Relaxed structures: Sr3Pd on amorphous Al2O3

The learned potential PET-MAD made the oxide and the electrode by melting and quenching. DFT then relaxed the atoms toward forces of 0.1 eV/Å.

A periodic stack of oxide and electrode (Al58O87Pd7Sr19), relaxed in r2SCAN:
171
Lattice="10.5 0 0 0 10.5 0 0 0 25.9652" pbc="T T T"
O 8.562 2.416 0.066
Al 1.316 2.954 0.291
O 0.513 6.752 0.279
Al 4.443 1.298 0.43
O 3.078 2.449 0.42
O 8.756 5.744 0.365
O 6.155 6.712 0.365
Al 8.032 10.136 0.462
O 8.556 8.372 0.667
O 10.441 3.984 0.812
O 1.74 9.534 0.968
Al 4.791 5.804 1.057
O 0.686 1.45 1.273
O 3.147 6.299 1.418
Al 7.075 7.777 1.397
O 6.444 9.365 1.451
Al 10.122 5.539 1.585
Al 8.637 2.309 1.845
O 8.084 0.625 1.955
O 5.326 1.337 1.962
O 7.312 3.399 2.416
O 5.419 5.061 2.484
Al 1.695 9.503 2.71
Al 6.449 0.049 2.751
O 0.752 6.147 2.828
Al 2.431 6.482 2.998
O 7.039 7.02 2.979
Al 0.615 1.306 3.055
Al 5.904 2.556 3.119
Al 7.27 5.125 3.061
O 9.029 5.389 3.132
O 9.785 2.511 3.196
O 0.042 10.035 3.294
O 2.326 0.522 3.375
O 2.354 8.139 3.65
O 2.961 5.173 4.037
O 6.673 1.289 4.129
O 5.645 9.425 4.054
O 4.672 3.192 4.197
Al 4.78 4.995 4.152
Al 10.192 6.133 4.277
Al 6.209 7.755 4.336
O 6.643 4.802 4.722
O 4.851 6.698 4.771
O 0.924 1.958 4.914
Al 10.071 3.094 4.862
Al 10.103 9.476 4.928
Al 2.151 0.746 5.143
O 0.029 7.708 5.068
O 0.371 4.704 5.222
Al 1.92 8.201 5.472
Al 2.151 4.905 5.619
Al 4.875 10.058 5.579
Al 7.452 1.25 5.734
O 8.546 2.793 5.736
O 1.23 9.833 5.733
O 8.669 10.211 5.667
O 3.803 1.015 5.751
Al 4.434 2.696 5.873
O 7.046 7.814 5.87
O 3.71 8.797 6.053
Al 7.27 4.009 6.18
O 2.401 6.609 6.22
Al 4.134 7.106 6.358
O 6.104 2.663 6.545
O 3.308 3.901 6.481
O 6.299 10.469 6.589
Al 7.638 9.255 6.846
O 7.624 5.203 7.39
Al 6.872 6.788 7.394
O 5.133 6.554 7.632
O 7.668 8.138 8.225
Sr 5.884 1.516 8.983
Sr 3.905 4.921 9.175
Sr 8.443 4.661 9.725
Sr 0.731 1.483 10.127
Sr 8.111 9.148 10.365
Sr 3.623 9.009 10.808
Pd 8.207 1.833 10.906
Pd 5.848 3.661 11.132
Pd 3.62 1.734 11.175
Pd 9.752 0.126 12.43
Sr 0.125 7.389 12.635
Sr 6.265 6.213 12.938
Sr 6.024 1.166 12.969
Sr 2.932 4.203 13.002
Sr 9.288 3.279 13.388
Sr 1.982 0.429 13.748
Pd 0.492 5.363 14.737
Sr 9.053 10.159 15.362
Sr 2.348 7.268 16.101
Sr 8.659 6.474 16.572
Pd 1.235 0.103 16.69
Sr 7.043 2.789 16.842
Sr 1.184 3.372 16.884
Sr 4.187 0.29 17.144
Pd 9.672 1.618 18.01
O 1.931 5.608 18.165
O 5.71 1.51 18.568
O 4.642 4.123 18.763
O 9.784 7.432 18.756
O 7.197 3.915 19.021
O 7.045 6.718 18.996
Al 3.368 5.321 19.165
Al 0.595 6.282 19.211
Al 6.03 5.299 19.27
Al 9.004 3.551 19.414
O 4.573 6.62 19.359
Sr 0.784 9.702 19.463
Al 6.527 0.266 19.579
O 7.277 9.159 19.562
Al 8.321 7.698 19.703
Al 5.64 8.087 19.739
Al 5.668 2.878 19.831
O 10.224 4.941 19.992
O 4.935 9.866 20.115
O 1.558 7.321 20.254
O 6.851 1.572 20.751
O 2.699 4.869 20.785
O 5.781 4.527 20.968
O 4.196 2.211 21.096
Al 4.01 0.347 21.28
O 8.887 3.442 21.282
O 5.916 7.496 21.406
O 2.293 0.111 21.494
O 8.554 7.449 21.455
Al 2.819 3.362 21.722
Al 2.244 6.515 21.668
Al 10.293 4.486 21.784
Al 7.996 2.119 21.958
Al 5.472 5.859 21.993
O 1.079 3.17 22.109
O 0.567 6.064 22.383
Al 9.946 7.438 22.519
O 2.553 8.124 22.586
O 10.432 9.188 22.585
O 3.852 6.079 22.672
Al 7.126 7.811 22.743
Al 1.661 9.614 22.768
O 4.836 0.426 22.91
O 9.328 1.26 22.868
Al 5.054 2.175 23.071
O 6.806 2.385 23.215
O 7.479 9.54 23.154
O 3.669 3.276 23.303
O 6.609 6.12 23.345
Al 0.068 2.472 23.419
Al 9.12 10.099 23.524
Al 3.893 7.571 23.583
O 9.747 3.983 23.796
O 5.408 8.341 23.879
O 8.988 7.445 23.983
Al 5.821 10.018 24.152
O 1.757 10.008 24.483
O 0.872 1.927 24.837
Al 7.019 2.325 25.029
Al 6.359 5.552 24.958
O 5.164 2.333 25.086
Al 3.675 3.606 25.073
O 7.245 4.119 25.103
O 3.043 7.544 25.14
O 6.922 0.465 25.243
O 9.557 10.256 25.275
Al 9.025 4.114 25.445
O 2.125 4.502 25.394
O 4.707 4.991 25.459
Al 9.433 7.241 25.626
Al 2.876 9.252 25.634
O 4.322 10.226 25.603
Al 0.686 0.342 25.771
Al 2.116 6.194 25.87

A periodic stack of oxide and electrode (Al58O87Pd7Sr19), relaxed in r2SCAN:
171
Lattice="10.5 0 0 0 10.5 0 0 0 25.0319" pbc="T T T"
O 2.614 2.195 0.344
O 7.326 2.681 0.263
O 2.395 10.167 0.378
O 6.999 7.723 0.527
Al 0.491 10.182 0.735
Al 8.393 1.34 0.791
Al 2.295 8.084 0.82
O 0.338 3.414 1.072
O 5.306 3.799 1.135
Al 7.091 4.403 1.132
O 4.167 8.13 1.087
Al 1.527 4.923 1.345
O 0.699 8.583 1.617
Al 2.551 1.103 1.684
O 2.214 6.611 1.867
O 0 5.553 2.148
O 0.966 0.723 2.246
O 6.606 5.818 2.292
Al 7.36 7.402 2.296
O 8.68 1.053 2.44
Al 9.806 3.941 2.373
Al 4.272 3.529 2.546
O 8.075 3.981 2.534
O 2.752 4.354 2.52
Al 0.239 7.22 2.711
O 3.798 1.752 2.84
Al 4.513 8.217 2.825
O 6.252 8.58 3.096
O 8.938 7.516 3.173
Al 10.135 1.173 3.365
Al 2.649 5.844 3.597
O 10.205 2.958 3.794
Al 6.908 4.74 3.833
O 3.775 9.572 3.751
O 4.166 6.827 3.891
O 5.161 4.061 4.008
Al 4.296 0.757 4.201
O 1.283 6.908 4.167
O 6.06 0.659 4.619
O 10.248 0.159 4.718
Al 6.506 9.415 4.664
O 6.952 6.338 4.84
O 7.592 3.467 5.013
O 2.573 4.645 5.011
Al 8.684 7.057 4.989
O 9.427 5.455 5.063
Al 9.358 3.743 5.172
Al 5.301 6.761 5.336
O 7.944 8.964 5.489
Al 6.713 2.08 5.631
Al 3.52 9.222 5.601
O 5.237 8.553 5.713
O 3.523 0.515 5.8
Al 4.151 4.09 5.765
Al 1.105 7.081 5.921
Al 9.609 9.626 5.881
O 10.048 7.89 5.967
O 5.157 2.646 6.276
Al 1.472 4.097 6.365
O 2.452 8.146 6.396
O 10.394 3.146 6.495
O 4.695 5.615 6.473
O 7.727 1.621 6.97
O 2.869 3.224 7.044
O 1.192 5.712 7.055
Al 3.866 1.648 7.273
O 9.688 10.424 7.439
Al 9.474 1.744 7.677
Sr 7.168 9.863 8.092
Sr 3.393 6.709 8.375
Sr 6.605 2.966 8.911
Sr 9.892 5.543 8.904
Sr 0.373 9.737 9.536
Sr 2.164 3.138 9.944
Pd 9.537 2.514 9.957
Pd 7.684 0.601 10.746
Pd 1.575 6.491 10.765
Sr 7.411 8.03 11.464
Sr 4.502 0.325 11.611
Pd 0.143 4.24 11.761
Pd 1.959 9.054 12.095
Sr 7.596 3.847 12.488
Sr 3.984 6.619 12.589
Sr 10.125 0.876 12.794
Sr 10.452 6.955 13.203
Sr 2.061 3.624 14.061
Pd 7.097 6.302 14.123
Sr 2.442 9.367 15.272
Sr 7.456 8.948 15.396
Pd 1.853 6.341 15.514
Sr 5.664 2.096 15.679
Sr 9.164 4.989 16.262
Sr 4.759 6.01 16.458
Al 1.937 1.64 16.751
O 1.776 0.015 17.503
O 7.8 8.975 17.749
O 4.954 2.273 17.952
O 7.506 1.261 18.121
O 2.17 2.676 18.308
O 9.846 3.717 18.338
Sr 1.064 7 18.48
Al 7.647 7.349 18.494
O 9.928 0.999 18.576
O 5.053 10.053 18.648
Al 8.569 10.255 18.593
Al 8.811 2.354 18.732
Al 5.855 1.047 18.833
Al 3.804 3.102 18.895
O 4.093 4.882 18.928
O 5.626 7.217 18.858
Al 0.786 10.451 18.915
Al 0.878 3.502 19.17
O 10.199 9.044 19.217
O 7.061 4.863 19.514
Al 4.641 8.625 19.463
Al 5.552 5.624 19.63
O 2.873 8.32 19.761
O 1.598 4.955 19.909
O 8.185 10.264 20.328
O 8.425 2.642 20.437
O 7.965 7.639 20.358
O 6.044 1.583 20.491
O 1.319 0.137 20.639
O 3.809 3.078 20.713
Al 8.148 4.37 20.744
O 0.707 2.827 20.825
Al 3.273 4.839 20.752
Al 9.274 8.832 20.839
O 5.395 8.799 21.148
Al 1.872 8.972 21.077
Al 7.766 1.203 21.325
O 4.863 5.606 21.276
O 9.622 5.125 21.376
O 0.337 8.198 21.639
Al 0.704 4.418 21.689
Al 6.957 8.153 21.74
Al 0.619 1.367 21.795
Al 5.018 2.144 21.828
O 2.287 5.206 22.224
O 9.463 0.895 22.276
O 7.42 4.527 22.363
Al 4.351 9.533 22.36
O 4.032 0.778 22.524
O 2.782 8.938 22.512
O 8.316 8.993 22.57
O 6.667 1.185 22.76
Al 5.77 5.24 22.8
O 6.677 6.93 23.024
O 1.586 1.667 23.248
O 5.146 3.476 23.188
Al 9.021 4.872 23.229
O 10.48 3.842 23.332
Al 0.375 7.798 23.4
O 9.561 6.626 23.66
Al 9.128 10.33 23.682
Al 2.805 5.818 23.802
O 5.346 9.161 23.79
O 4.55 6.17 24.028
Al 6.194 0.183 24.117
Al 3.069 0.992 24.098
O 10.431 9.249 24.246
Al 7.951 6.949 24.291
O 1.853 7.266 24.284
Al 1.099 2.985 24.534
Al 5.599 2.744 24.766
O 2.099 4.591 24.766
O 7.89 5.225 24.792
Al 5.308 7.66 24.766
O 4.912 1.131 24.896
O 7.726 10.449 24.878
O 9.959 0.995 25.011

A periodic stack of oxide and electrode (Al58O87Pd7Sr19), relaxed in r2SCAN:
171
Lattice="10.5 0 0 0 10.5 0 0 0 26.4688" pbc="T T T"
O 3.344 1.745 0.034
O 8.441 8.661 0.24
O 0.539 0.106 0.541
O 6.148 0.232 0.559
O 8.393 1.91 0.608
O 5.857 7.606 0.629
Al 6.639 6.068 0.89
Al 9.585 7.472 0.948
Al 6.752 9.075 0.92
Al 9.909 1.272 1.228
Al 3.606 6.308 1.443
Al 1.836 9.276 1.411
Al 2.435 1.778 1.577
O 5.157 5.261 1.627
O 8.192 6.602 1.793
Al 7.212 1.09 1.947
O 0.568 8.004 1.902
O 0.731 2.1 2.248
O 3.273 7.986 2.219
O 3.347 3.095 2.279
O 2.561 0.163 2.374
O 6.218 2.441 2.448
O 2.352 5.528 2.53
Al 5.045 3.68 2.593
O 6.972 9.737 2.61
O 8.996 0.895 2.754
Al 1.28 6.822 3.135
Al 8.498 6.262 3.445
Al 2.633 4.03 3.649
O 10.261 6.021 3.599
Al 10.322 1.449 3.743
Al 3.772 8.247 3.933
Al 2.486 0.497 4.122
O 4.332 4.46 4.139
O 8.188 4.666 4.156
Al 6.964 9.087 4.245
O 8.172 7.706 4.392
O 2.169 7.516 4.531
O 5.476 8.003 4.49
O 0.795 0.178 4.625
O 2.824 2.134 4.644
Al 10.083 4.608 4.707
O 10.062 2.769 4.84
O 3.59 9.823 4.801
O 1.429 4.541 4.915
O 7.098 10.312 5.552
O 5.578 2.517 5.767
Al 4.537 4.953 5.816
Al 7.627 4.466 5.857
Al 3.895 2.254 6.07
Al 8.806 7.363 6.068
O 6.181 5.453 6.156
O 9.126 5.539 6.241
O 3.921 6.617 6.238
Al 5.604 7.358 6.244
O 10.273 8.235 6.229
Al 6.839 1.459 6.313
Al 2.13 7.289 6.333
Al 0.447 9.827 6.256
O 8.107 2.818 6.545
Al 9.875 2.312 6.573
Al 3.688 9.813 6.619
O 3.429 3.873 6.724
Al 1.729 4.387 6.684
O 7.267 7.796 6.815
O 2.093 9.04 6.908
O 10.109 0.657 7.042
O 5.088 8.908 7.137
O 3.611 0.939 7.166
O 1.506 5.999 7.329
O 0.426 3.455 7.356
Al 6.852 9.472 7.545
O 6.636 0.76 7.914
Sr 10.091 5.245 8.84
Sr 4.589 0.969 9.524
Sr 8.579 0.955 9.521
Sr 1.314 9.117 10.09
Sr 3.479 5.569 10.472
Sr 7.358 7.828 10.77
Pd 0.817 1.289 11.332
Pd 4.089 8.553 11.28
Pd 3.055 2.923 11.711
Pd 6.207 10.281 11.948
Sr 6.263 2.889 12.451
Sr 10.466 3.805 12.868
Sr 3.188 0.339 13.234
Sr 9.152 0.076 13.283
Sr 1.155 7.405 13.845
Sr 5.125 7.452 13.887
Pd 6.166 10.248 14.625
Sr 3.341 3.896 14.667
Pd 0.799 5.017 15.632
Pd 3.193 6.645 16.009
Sr 7.84 8.216 16.281
Sr 7.068 1.851 16.41
Sr 3.62 9.722 17.114
Sr 0.511 2.206 17.266
Sr 5.054 5.269 18.135
Sr 1.092 6.593 18.138
O 8.816 1.534 18.352
Al 8.292 10.294 18.874
O 1.903 0.882 18.965
O 2.178 8.724 19.21
O 6.487 3.275 19.301
O 9.938 9.522 19.432
Al 7.963 2.37 19.644
O 9.606 6.593 19.629
O 6.814 6.105 19.706
Al 1.11 10.032 19.75
O 3.315 6.253 19.808
O 4.521 1.169 19.889
O 5.102 8.708 19.972
Al 3.42 7.981 20.145
O 7.272 0.764 20.206
Al 2.682 1.923 20.187
O 3.615 3.575 20.153
O 9.063 3.694 20.247
Al 8.392 5.422 20.154
Al 5.204 2.746 20.336
Al 6.471 7.625 20.508
Al 9.486 8.142 20.503
Al 5.679 10.431 20.499
O 7.853 8.582 20.822
Al 0.331 3.295 20.872
Al 2.847 5.002 20.961
O 1.044 4.984 21.323
O 0.999 10.137 21.514
O 8.552 5.769 21.934
O 0.103 7.695 21.901
O 3.034 7.999 21.865
O 2.864 1.491 21.973
O 5.413 2.728 22.089
O 5.93 7.199 22.171
O 5.258 10.377 22.208
Al 10.338 5.988 22.27
O 0.233 2.541 22.534
O 3.815 5.307 22.468
Al 1.351 0.944 22.749
Al 1.463 8.627 22.688
Al 4.242 7.037 22.778
Al 4.406 1.397 22.93
Al 7.22 6.272 23.07
Al 4.947 4.044 23.237
O 6.246 5.027 23.714
O 1.942 9.99 23.74
Al 5.516 9.559 23.794
O 10.466 5.28 23.881
O 3.833 2.9 24.002
O 1.838 7.244 24.107
Al 0.161 3.314 24.182
O 4.452 8.098 24.205
O 7.093 9.346 24.324
O 8.279 6.88 24.377
O 4.715 0.48 24.498
O 1.152 1.635 24.629
O 10.116 9.31 24.614
Al 8.542 8.66 24.874
O 9.099 3.572 24.986
Al 2.587 2.639 25.173
O 1.556 4.065 25.237
Al 9.003 5.429 25.216
Al 1.292 5.877 25.225
Al 3.044 7.903 25.262
Al 0.989 10.181 25.273
O 6.093 2.674 25.655
Al 5.15 1.292 26.006
Al 7.677 3.171 26.023
O 10.269 6.287 26.238
O 2.336 9.183 26.196
O 2.855 6.426 26.28
O 7.605 4.969 26.354

A periodic stack of oxide and electrode (Al58O87Pd7Sr19), relaxed in r2SCAN:
171
Lattice="10.5 0 0 0 10.5 0 0 0 25.4189" pbc="T T T"
O 8.396 0.312 0.073
Al 5.115 4.966 0.387
O 5.519 3.194 0.574
Al 7.847 6.849 0.603
O 6.103 6.344 0.689
O 3.387 5.12 0.815
O 4.035 8.306 1.048
O 4.825 0.562 1.131
Al 2.38 7.395 1.132
Al 3.249 9.995 1.211
Al 0.961 1.936 1.284
O 0.903 6.08 1.317
Al 7.136 3.061 1.367
O 7.266 8.331 1.621
Al 8.709 0.568 1.759
O 1.753 8.986 1.797
O 2.347 0.945 1.895
O 1.714 3.336 1.883
Al 5.55 7.882 1.947
O 7.218 1.429 2.174
O 10.029 1.677 2.344
O 8.643 6.457 2.344
O 9.443 9.599 2.28
Al 2.329 4.928 2.367
O 7.044 4.298 2.517
Al 5.694 0.628 2.768
Al 10.36 6.134 2.811
O 2.82 6.642 2.765
Al 8.573 8.175 2.901
Al 2.974 2.288 2.999
Al 0.529 9.234 3.047
O 5.426 9.365 3.142
O 3.619 3.961 3.263
O 5.46 6.787 3.489
O 10.367 7.707 3.588
O 4.539 1.603 3.712
Al 6.892 5.497 3.734
O 0.878 5.068 3.81
Al 0.079 1.618 4.032
Al 3.728 6.929 4.212
O 1.773 2.028 4.315
O 0.268 10.386 4.399
O 7.913 8.499 4.52
O 6.609 0.502 4.611
Al 6.321 9.221 4.693
Al 4.358 4.183 4.825
O 8.107 5.939 5.019
O 5.997 4.654 5.081
O 9.363 2.186 5.244
O 2.872 8.168 5.189
O 3.296 5.523 5.296
Al 5.053 1.499 5.543
Al 1.518 5.013 5.463
Al 7.802 1.24 5.762
Al 8.741 7.475 5.88
Al 2.371 1.889 6.021
O 3.916 2.918 5.956
O 3.611 0.5 6.092
Al 10.305 10.177 6.145
O 5.443 8.925 6.167
O 10.487 8.455 6.271
O 1.311 3.477 6.36
Al 3.734 9.263 6.368
Al 7.075 5.278 6.489
Al 1.587 7.777 6.545
O 8.677 0.036 6.643
O 6.439 1.94 6.603
O 0.859 1.029 6.815
Al 10.325 2.561 6.778
O 1.169 6.108 6.771
O 2.65 8.681 7.647
Sr 3.595 4.872 8.097
O 9.609 2.926 8.272
Sr 6.876 8.558 8.295
Sr 9.709 5.414 8.619
Pd 6.444 5.648 8.762
Sr 7.067 2.635 8.886
Sr 0.796 1.394 9.686
Sr 3.036 8.451 10.08
Pd 3.686 2.888 10.192
Sr 1.61 4.358 11.961
Sr 9.814 8.517 11.967
Sr 5.441 4.973 12.078
Pd 1.629 10.194 12.292
Sr 4.176 1.177 12.544
Sr 8.365 2.089 13.209
Sr 2.5 7.661 14.233
Pd 3.197 4.247 14.307
Sr 6.903 7.989 14.266
Pd 7.248 4.705 14.67
Sr 1.138 0.817 15.193
Pd 4.931 6.132 15.325
Sr 10.19 5.237 15.439
Pd 10.065 8.495 15.385
Sr 5.132 3.053 16.273
Sr 8.326 10.281 17.306
Sr 7.131 5.943 17.684
Al 10.129 7.614 17.72
Sr 4.433 8.678 17.652
O 9.681 5.834 17.776
O 0.153 0.502 18.274
O 8.259 1.849 18.708
O 8.712 8.199 18.706
O 5.72 3.618 18.771
O 1.152 8.08 18.803
O 2.972 10.368 18.807
Al 3.938 1.411 18.915
Al 1.276 9.851 18.924
Al 9.909 1.749 19.239
O 0.202 3.31 19.314
Al 9.881 4.982 19.29
O 6.059 7.643 19.339
Al 7.168 2.938 19.503
O 3.173 3.075 19.538
O 1.179 5.578 19.589
O 8.13 4.411 19.691
Al 1.733 3.947 19.994
Al 4.589 4.225 20.01
O 3.657 5.766 20.042
Al 2.192 7.017 19.958
Al 7.561 8.354 20.015
O 3.621 8.184 20.143
O 7.422 9.964 20.526
Al 4.958 6.94 20.585
Al 3.278 9.833 20.741
O 1.479 10.079 20.704
O 4.292 0.818 20.78
O 5.99 5.36 20.765
O 9.521 5.895 20.804
O 9.751 1.122 20.937
O 6.865 2.095 21.135
Al 7.792 5.561 21.165
Al 8.049 0.766 21.396
O 7.586 7.384 21.54
O 4.681 3.551 21.741
O 1.316 4.279 21.707
Al 0.436 5.881 21.785
O 1.543 7.254 21.752
Al 0.559 0.408 21.899
Al 5.207 1.887 21.859
O 5.162 6.85 22.5
O 3.361 9.265 22.502
Al 5.454 4.996 22.581
O 1.415 1.759 22.714
O 7.315 4.973 22.915
Al 6.668 7.647 23.044
O 8.372 0.487 23.132
Al 0.734 3.379 23.07
Al 1.867 8.362 23.163
O 9.53 3.066 23.306
O 10.12 5.679 23.307
O 0.868 9.872 23.329
O 5.052 1.215 23.548
O 6.081 9.298 23.58
Al 4.465 9.982 23.646
Al 8.683 4.524 24.036
O 4.541 4.697 24.103
Al 1.77 0.837 24.219
Al 7.727 9.716 24.29
Al 9.033 1.703 24.435
O 7.884 7.91 24.409
O 1.31 4.355 24.475
O 1.682 7.344 24.688
Al 2.972 4.11 24.82
O 3.086 10.252 24.825
O 3.007 2.34 24.889
Al 0.385 5.944 24.935
O 0.334 1.458 25.141
Al 4.662 1.801 25.257
O 8.168 3.053 25.321
O 9.043 5.647 25.4

A periodic stack of oxide and electrode (Al58O87Pd7Sr19), relaxed in r2SCAN:
171
Lattice="10.5 0 0 0 10.5 0 0 0 25.073" pbc="T T T"
O 7.527 8.659 0.08
O 10.072 10.359 0.055
Al 9.91 3.418 0.416
O 7.013 6.037 0.656
Al 10.414 6.516 0.663
O 2.996 9.421 0.993
O 4.223 1.726 1.144
O 9.04 2.034 1.145
O 1.604 6.622 1.086
Al 7.17 1.859 1.247
O 3.87 4.781 1.19
O 1.249 3.306 1.271
O 6.368 3.541 1.25
O 9.817 4.995 1.328
O 9.89 8.049 1.298
O 6.335 0.283 1.489
Al 9.989 0.578 1.676
Al 4.517 10.408 1.733
Al 7.132 9.206 1.808
Al 4.737 3.317 1.876
Al 2.008 8.256 1.921
O 5.371 8.734 2.094
Al 2.62 5.61 2.159
O 0.917 1.137 2.549
Al 7.098 6.225 2.451
O 8.735 10.125 2.617
O 7.786 7.804 2.808
O 3.102 7.199 2.855
O 7.324 2.03 3.048
O 0.956 9.126 3.011
Al 1.299 2.856 3.142
Al 9.584 4.897 3.09
Al 9.638 8.356 3.1
O 7.846 4.824 3.257
O 5.564 6.19 3.326
Al 4.693 7.703 3.3
O 3.731 0.026 3.382
O 2.145 4.581 3.546
O 5.085 3.551 3.599
O 10.033 6.493 3.608
Al 1.857 0.209 3.844
O 10.211 3.443 3.842
Al 8.032 0.762 4.069
Al 7.009 3.442 4.106
O 1.891 1.968 4.637
Al 4.987 5.046 4.577
Al 4.935 10.223 4.709
O 9.683 0.697 4.848
O 6.693 10.389 4.756
O 4.803 8.453 4.873
O 9.624 8.515 5.009
Al 9.738 2.423 5.299
O 7.977 2.499 5.317
O 3.728 6.038 5.339
Al 2.178 5.126 5.372
Al 9.897 6.774 5.379
O 6.31 4.474 5.549
O 1.69 9.953 5.477
O 0.784 5.942 6.002
Al 10.434 9.886 5.973
O 4.348 0.441 6.134
Al 4.342 7.461 6.302
O 8.534 6.248 6.37
Al 1.922 2.343 6.523
O 2.717 3.918 6.501
Sr 7.461 8.665 6.545
O 0.136 2.774 6.728
Sr 6.065 2.055 6.919
O 5.865 6.877 6.891
Al 2.896 10.187 6.881
Al 6.957 5.449 7.014
O 3.371 8.481 7.298
Sr 10.007 4.838 8.012
Pd 2.671 1.226 8.744
Sr 10.266 0.965 9.008
Sr 3.701 4.215 9.002
Pd 6.96 4.228 9.145
Sr 3.25 8.7 9.774
Sr 6.086 1.126 10.607
Sr 6.786 7.005 11.189
Pd 5.677 4.047 11.51
Sr 8.699 3.626 12.346
Pd 4.458 8.776 12.71
Sr 3.199 1.671 12.775
Sr 3.588 5.719 13.248
Sr 0.965 9.211 13.267
Pd 5.929 2.599 13.706
Pd 6.431 7.495 14.214
Sr 7.249 10.42 14.156
Pd 2.165 0.549 15.392
Sr 6.486 4.859 15.611
Sr 9.167 7.135 15.93
Sr 4.091 8.504 15.91
Sr 0.562 3.206 16.316
Sr 4.397 2.055 16.832
Al 3.357 5.315 17.212
Sr 0.937 9.541 17.668
O 2.878 3.706 17.902
Al 8.412 4.508 18.179
O 6.753 5.211 18.241
O 9.106 8.173 18.487
O 3.638 8.911 18.503
O 8.293 2.674 18.743
O 3.943 6.186 18.724
O 6.611 10.231 18.67
O 1.235 7.259 18.775
O 0.335 3.261 18.891
Al 5.65 6.125 19.209
Al 7.662 8.852 19.192
O 0.427 0.671 19.307
Al 7.125 1.416 19.256
Al 2.023 3.277 19.347
Al 5.045 9.511 19.313
O 5.555 2.131 19.393
O 9.43 5.482 19.494
Al 10.164 7.116 19.505
Al 2.765 7.682 19.549
O 6.049 7.917 19.49
Al 9.732 1.932 19.648
O 8.421 0.704 20.328
O 2.717 1.872 20.263
Al 1.639 0.437 20.536
O 1.905 9.168 20.529
Al 10.417 4.423 20.554
O 1.72 4.549 20.596
O 4.607 0 20.716
Al 4.467 2.005 20.763
O 7.882 8.662 20.938
O 6.137 5.872 20.97
O 3.276 6.923 21.118
O 10 2.818 21.165
O 4.376 3.923 21.213
O 10.398 7.453 21.297
Al 3.095 5.171 21.453
Al 6.566 7.553 21.503
Al 8.467 10.165 21.839
Al 5.983 4.355 21.917
O 7.356 3.242 22.031
Al 0.865 8.886 22.024
O 0.868 0.275 22.127
O 9.686 5.01 22.149
O 5.177 8.385 22.291
O 5.152 1.754 22.437
Al 5.174 10.203 22.38
Al 9.326 6.668 22.564
O 6.897 10.459 22.562
Al 9.158 3.325 22.676
Al 7.061 1.693 22.926
Al 3.681 7.408 22.883
O 9.612 9.25 22.925
O 8.894 1.401 23.012
O 7.525 6.963 22.956
O 3.037 5.646 23.166
O 2.279 8.595 23.279
Al 0.058 0.902 23.646
O 5.737 4.601 23.699
O 4.322 0.016 23.959
O 0.309 2.806 24.006
O 3.488 3.196 24.227
O 9.956 7.051 24.151
Al 4.687 1.808 24.295
O 8.563 3.926 24.357
Al 4.121 5.051 24.422
O 4.778 6.937 24.357
Al 2.728 9.921 24.406
O 1.805 0.898 24.456
Al 6.555 7.284 24.488
O 6.49 1.928 24.561
Al 9.319 8.762 24.718
Al 1.942 2.604 24.855
Al 6.998 4.413 24.938
